Relaxed crystal structures

AlCrO3 (R-3), relaxed in PBE:
{"group": "R-3", "cell": {"a": 4.871, "c": 13.562}, "sites": [["Cr", "6c", 0, 0, 0.1533], ["Al", "6c", 0, 0, 0.3507], ["O", "18f", 0.3021, -0.0089, 0.2533]]}

AlBO3 (C2/c), no spin, relaxed in PBE:
{"group": "C2/c", "cell": {"a": 8.55, "b": 8.055, "c": 4.573, "beta": 102.06}, "sites": [["Al", "4e", 0, 0.8982, 0.25], ["Al", "4e", 0, 0.2949, 0.25], ["B", "8f", 0.3033, 0.0851, 0.2062], ["O", "8f", 0.1211, 0.0912, 0.1383], ["O", "8f", 0.378, 0.2284, 0.3681], ["O", "8f", 0.3535, 0.0635, 0.9032]]}

CrBO3 (C2/c), relaxed in PBE:
{"group": "C2/c", "cell": {"a": 9.395, "b": 8.199, "c": 4.9, "beta": 111.86}, "sites": [["Cr", "4e", 0, 0.8969, 0.25], ["Cr", "4e", 0, 0.2809, 0.25], ["B", "8f", 0.2958, 0.0789, 0.3107], ["O", "8f", 0.1235, 0.0911, 0.1813], ["O", "8f", 0.375, 0.234, 0.3333], ["O", "8f", 0.3443, 0.039, 0.635]]}

Cr3B2O8 (R-3m), relaxed in PBE:
{"group": "R-3m", "cell": {"a": 5.421, "c": 12.818}, "sites": [["Cr", "9e", 0.5, 0, 0], ["B", "6c", 0, 0, 0.1146], ["O", "6c", 0, 0, 0.2397], ["O", "18h", 0.1517, -0.1517, 0.0829]]}

CrBO3 (C2/m), relaxed in PBE:
{"group": "C2/m", "cell": {"a": 4.886, "b": 8.011, "c": 9.014, "beta": 87.71}, "sites": [["Cr", "2a", 0, 0, 0], ["Cr", "2d", 0, 0.5, 0.5], ["Cr", "4h", 0, 0.1733, 0.5], ["B", "8j", 0.7079, 0.1712, 0.1992], ["O", "8j", 0.9982, 0.2059, 0.1467], ["O", "4i", 0.6624, 0, 0.1327], ["O", "8j", 0.6865, 0.1644, 0.3642], ["O", "4i", 0.1779, 0, 0.3912]]}
